Relaxed structures: KNaPtTe2

In KNaPtTe2, one Te atom in 12 (7-fold site) was replaced by Cl, Br or Sb. All runs used one cell of 30 atoms, in which the atoms and the lattice relaxed.

KNaPtTe2 (Cmc21), relaxed in r2SCAN:
{"group": "Cmc2_1", "cell": {"a": 3.988, "b": 12.266, "c": 12.381}, "sites": [["K", "4a", 0, 0.1748, 0.9999], ["Na", "4a", 0, 0.4477, 0.2262], ["Pt", "4a", 0, 0.1358, 0.344], ["Te", "4a", 0, 0.277, 0.7317], ["Te", "4a", 0, 0.448, 0.9582]]}

KNaPtTe2 (Cmc21), relaxed in PBEsol:
{"group": "Cmc2_1", "cell": {"a": 3.97, "b": 12.147, "c": 12.23}, "sites": [["K", "4a", 0, 0.1703, 0.9986], ["Na", "4a", 0, 0.4465, 0.2277], ["Pt", "4a", 0, 0.1376, 0.3439], ["Te", "4a", 0, 0.2777, 0.7298], ["Te", "4a", 0, 0.4436, 0.96]]}

Cl substituting for Te (7-fold site) in KNaPtTe2 (Cmc21), 1 in 12, spin-polarized, relaxed in r2SCAN:
30
Lattice="5.9886 6.0435 0.0276 -5.9886 6.0435 0.0276 0 0.0573 12.3657" pbc="T T T"
K 0.042 1.991 0.026
K -2.039 8.034 0.054
Na -3.992 5.477 2.739
Te -2.012 2.742 2.849
Te 1.996 2.741 2.84
Na 0.031 5.438 2.811
Na 3.961 5.438 2.811
Te 0.015 8.786 2.877
Pt 0.001 1.684 4.23
Pt -1.997 7.727 4.258
Pt 1.996 7.715 4.281
Te -3.992 6.714 5.671
Te -0.01 6.701 5.69
Te 4.003 6.701 5.69
K -2.012 3.969 6.205
K 1.996 3.977 6.171
K 0.016 10.012 6.232
Na 0.028 6.724 9.021
Na 3.964 6.724 9.021
Te 0.031 3.318 9.066
Te -2.027 9.361 9.094
Te 1.996 9.463 9.102
Na -3.992 6.58 9.185
Pt -1.923 4.425 10.415
Pt -0.073 10.469 10.442
Pt 1.996 4.379 10.456
Te 0.033 5.44 11.883
Te 3.959 5.44 11.883
Cl -3.992 5.625 12.044
K 1.996 8.429 12.375

Cl substituting for Te (7-fold site) in KNaPtTe2 (Cmc21), 1 in 12, spin-polarized, relaxed in PBEsol:
30
Lattice="5.9494 5.9834 0.029 -5.9494 5.9834 0.029 0 0.06 12.246" pbc="T T T"
Te -2 2.7 2.799
Te 1.983 2.693 2.783
Na -3.966 5.38 2.791
Na 0.036 5.364 2.819
Na 3.93 5.364 2.819
Te 0.017 8.684 2.828
Pt -0.001 1.683 4.188
Pt -1.983 7.667 4.217
Pt 1.983 7.652 4.245
Te -3.966 6.703 5.647
Te -0.011 6.684 5.664
Te 3.978 6.684 5.664
K -1.996 3.975 6.131
K 1.983 3.988 6.12
K 0.013 9.958 6.16
Te 0 3.325 8.981
Na -3.966 6.567 9.012
Na 0.03 6.673 8.964
Na 3.936 6.673 8.964
Te -1.983 9.309 9.01
Te 1.983 9.387 8.989
Pt -1.94 4.409 10.345
Pt 1.983 4.324 10.372
Pt -0.043 10.393 10.374
Te 0.033 5.339 11.819
Te 3.934 5.339 11.819
Cl -3.966 5.454 11.753
K 0.045 1.978 12.246
K 1.983 8.276 12.233
K -2.028 7.961 12.275

Br substituting for Te (7-fold site) in KNaPtTe2 (Cmc21), 1 in 12, spin-polarized, relaxed in r2SCAN:
30
Lattice="5.9913 6.072 0.0389 -5.9913 6.072 0.0389 0 0.0793 12.3972" pbc="T T T"
K 0.01 2.063 0.036
K -2.007 8.135 0.074
Na -3.994 5.484 2.842
Na 0.027 5.47 2.826
Na 3.967 5.47 2.826
Te -2.011 2.756 2.872
Te 1.997 2.753 2.86
Te 0.014 8.828 2.911
Pt 0 1.693 4.25
Pt -1.997 7.765 4.289
Pt 1.997 7.754 4.308
Te -3.994 6.748 5.705
Te -0.01 6.733 5.714
Te 4.004 6.733 5.714
K -2.006 3.981 6.234
K 1.997 3.994 6.191
K 0.009 10.053 6.273
Na 0.028 6.777 9.048
Na 3.966 6.777 9.048
Te 0.039 3.37 9.102
Na -3.994 6.636 9.11
Te -2.036 9.442 9.141
Te 1.997 9.517 9.141
Pt -1.926 4.471 10.449
Pt 1.997 4.449 10.496
Pt -0.071 10.543 10.488
Te 0.027 5.507 11.916
Te 3.967 5.507 11.916
Br -3.994 5.617 12.071
K 1.997 8.409 12.419

Br substituting for Te (7-fold site) in KNaPtTe2 (Cmc21), 1 in 12, spin-polarized, relaxed in PBEsol:
30
Lattice="5.9569 6.0145 0.0392 -5.9569 6.0145 0.0392 0 0.0799 12.2582" pbc="T T T"
K 0.009 1.985 0.017
K -1.995 7.999 0.056
Te -2.003 2.723 2.814
Te 1.986 2.719 2.797
Na -3.971 5.413 2.835
Na 0.029 5.403 2.826
Na 3.942 5.403 2.826
Te 0.018 8.738 2.854
Pt -0.001 1.7 4.196
Pt -1.985 7.715 4.235
Pt 1.986 7.699 4.263
Te -3.971 6.743 5.66
Te -0.012 6.723 5.674
Te 3.984 6.723 5.674
K -1.996 3.995 6.146
K 1.986 4.013 6.12
K 0.01 10.01 6.185
Te 0.014 3.361 8.992
Na -3.971 6.612 8.974
Na 0.028 6.723 8.971
Na 3.943 6.723 8.971
Te -2 9.376 9.031
Te 1.986 9.437 9.018
Pt -1.936 4.433 10.358
Pt 1.986 4.384 10.386
Pt -0.049 10.448 10.398
Te 0.027 5.399 11.823
Te 3.944 5.399 11.823
Br -3.971 5.464 11.855
K 1.986 8.256 12.264

Sb substituting for Te (7-fold site) in KNaPtTe2 (Cmc21), 1 in 12, spin-polarized, relaxed in r2SCAN:
30
Lattice="5.9937 6.1299 0.0473 -5.9937 6.1299 0.0473 0 0.0944 12.3867" pbc="T T T"
K -0.018 2.125 0.039
K 1.998 8.183 0.084
K -1.98 8.255 0.087
Na -3.996 5.546 2.847
Te -2.011 2.793 2.887
Te 1.998 2.793 2.875
Na -0.007 5.526 2.854
Na 4.003 5.526 2.854
Te 0.013 8.923 2.934
Pt -0.001 1.717 4.255
Pt -1.996 7.847 4.303
Pt 1.998 7.845 4.324
Te -3.996 6.796 5.689
Te -0.005 6.812 5.726
Te 4.001 6.812 5.726
K -1.986 4.023 6.237
K 1.998 4.017 6.217
K -0.012 10.153 6.284
Na -3.996 6.875 8.941
Te 0.037 3.444 9.099
Na -0.029 6.825 9.052
Na 4.025 6.825 9.052
Te -2.035 9.574 9.146
Te 1.998 9.64 9.173
Pt 1.998 4.539 10.523
Pt -2.009 4.563 10.488
Pt 0.011 10.693 10.535
Sb -3.996 5.513 11.879
Te -0.007 5.567 11.926
Te 4.003 5.567 11.926

Sb substituting for Te (7-fold site) in KNaPtTe2 (Cmc21), 1 in 12, spin-polarized, relaxed in PBEsol:
30
Lattice="5.9701 6.0697 0.0656 -5.9701 6.0697 0.0656 0 0.1319 12.2143" pbc="T T T"
K -0.016 2.027 0.033
K 1.99 8.026 0.095
K -1.974 8.097 0.099
Te -2.007 2.781 2.819
Te 1.99 2.784 2.807
Na -3.98 5.495 2.834
Na -0.01 5.473 2.856
Na 3.99 5.473 2.856
Te 0.017 8.851 2.885
Pt -0.002 1.746 4.191
Pt -1.988 7.816 4.256
Pt 1.99 7.811 4.282
Te -3.98 6.805 5.648
Te -0.008 6.821 5.687
Te 3.988 6.821 5.687
K -1.981 4.06 6.144
K 1.99 4.053 6.121
K -0.009 10.129 6.209
Na -3.98 6.844 8.871
Te 0.04 3.458 8.963
Na -0.028 6.805 8.967
Na 4.008 6.805 8.967
Te -2.031 9.527 9.029
Te 1.99 9.576 9.055
Pt -1.995 4.514 10.357
Pt 1.99 4.51 10.397
Pt 0.005 10.584 10.422
Sb -3.98 5.428 11.764
Te -0.01 5.478 11.808
Te 3.99 5.478 11.808
